Relaxed point defects in AgCuI2 (I-42d)

Each is one defect in a periodic cell, named by the atoms that it adds and removes. Nearby atoms may have rearranged, and its site needn't be the most stable one. Unless it was free, the lattice is the bulk crystal's, which may come from another functional.

Te in place of one I atom (Ag12Cu12I23Te, charge +1, atomic moments summing to 1.7 μB), relaxed in r2SCAN:
48
Lattice="3.1795 -9.5386 -6.1601 3.1795 9.5386 -6.1601 9.5386 -3.1795 6.1601" pbc="T T T"
Ag 6.348 -3.173 -9.263
I 4.787 -4.992 -7.704
I 7.951 -1.365 -7.705
I 4.789 1.412 -7.728
Ag 9.552 -3.181 -6.185
Cu 6.358 0.035 -6.158
Cu 6.33 -6.422 -6.081
Ag 3.285 -9.486 -6.043
Te 4.977 -7.953 -4.647
I 7.758 -4.732 -4.622
I 14.102 -4.747 -4.621
I 4.965 -1.579 -4.636
I 11.341 -1.587 -4.633
I 7.738 1.605 -4.605
I 4.965 4.777 -4.636
Ag 3.271 -6.44 -3.201
Cu 6.288 -9.465 -3.149
Ag 9.529 -6.358 -3.103
Cu 6.311 -3.186 -3.065
Cu 12.697 -3.169 -3.056
Ag 3.18 -0.012 -3.096
Ag 9.543 -0.009 -3.105
Cu 6.313 3.184 -3.073
Cu 12.679 3.183 -3.069
I 1.574 -1.783 -1.551
I 7.953 4.561 -1.553
I 11.129 -10.957 -1.528
I 7.961 -8.161 -1.546
I 4.733 -4.567 -1.537
I 11.126 -4.57 -1.536
I 7.951 -1.799 -1.547
I 4.756 1.789 -1.531
I 11.115 1.785 -1.532
Cu 9.574 -9.515 0.01
Ag 6.348 -6.374 -0.038
Ag 12.717 -6.392 -0.022
Cu 3.182 -3.135 -0.001
Cu 9.565 -3.15 0.021
Ag 6.355 -0.025 -0.026
Ag 12.724 -0.027 -0.018
Cu 9.55 3.212 0.023
I 8.151 -4.773 1.514
I 8.141 1.59 1.531
I 10.94 -7.945 1.57
I 4.562 -1.579 1.553
I 10.937 -1.571 1.556
Ag 6.369 -3.186 3.05
Cu 9.488 0.002 3.102

Te in place of one I atom (Ag12Cu12I23Te, atomic moments summing to 0.9 μB), relaxed in r2SCAN:
48
Lattice="3.1795 -9.5386 -6.1601 3.1795 9.5386 -6.1601 9.5386 -3.1795 6.1601" pbc="T T T"
Ag 6.348 -3.159 -9.273
Cu 9.466 0.06 -9.249
I 4.786 -4.969 -7.73
I 7.948 -1.41 -7.672
I 4.77 1.398 -7.701
Ag 3.191 -3.22 -6.174
Ag 9.559 -3.214 -6.157
Cu 6.373 0.036 -6.154
Ag 3.185 3.164 -6.169
Ag 3.319 -9.458 -6.063
Cu 6.258 -6.456 -6.104
Te 5 -7.975 -4.621
I 7.739 -4.759 -4.632
I 14.11 -4.738 -4.638
I 4.968 -1.583 -4.632
I 11.346 -1.6 -4.623
I 7.755 1.614 -4.619
I 4.96 4.79 -4.646
Ag 3.3 -6.475 -3.162
Ag 9.527 -6.355 -3.106
Cu 6.323 -3.185 -3.066
Ag 3.185 -0.005 -3.086
Ag 9.545 -0.009 -3.111
Cu 6.324 3.208 -3.093
Cu 12.684 3.173 -3.077
Cu 12.704 -3.187 -3.044
I 1.573 -1.797 -1.564
I 4.771 1.816 -1.554
I 7.965 4.569 -1.571
I 11.126 -10.961 -1.536
I 7.989 -8.162 -1.526
I 4.741 -4.56 -1.528
I 11.124 -4.587 -1.526
I 7.954 -1.793 -1.543
I 11.112 1.781 -1.535
Ag 6.359 -6.374 -0.056
Cu 9.585 -9.526 0.024
Cu 9.568 -3.151 0.022
Cu 3.192 -3.132 0.002
Ag 6.348 -0.008 -0.033
Cu 9.553 3.214 0.021
I 8.148 -4.776 1.514
I 4.551 -1.555 1.547
I 8.14 1.592 1.526
I 10.96 -7.97 1.585
I 10.932 -1.569 1.554
Ag 6.366 -3.17 3.038
Cu 9.494 0.008 3.104
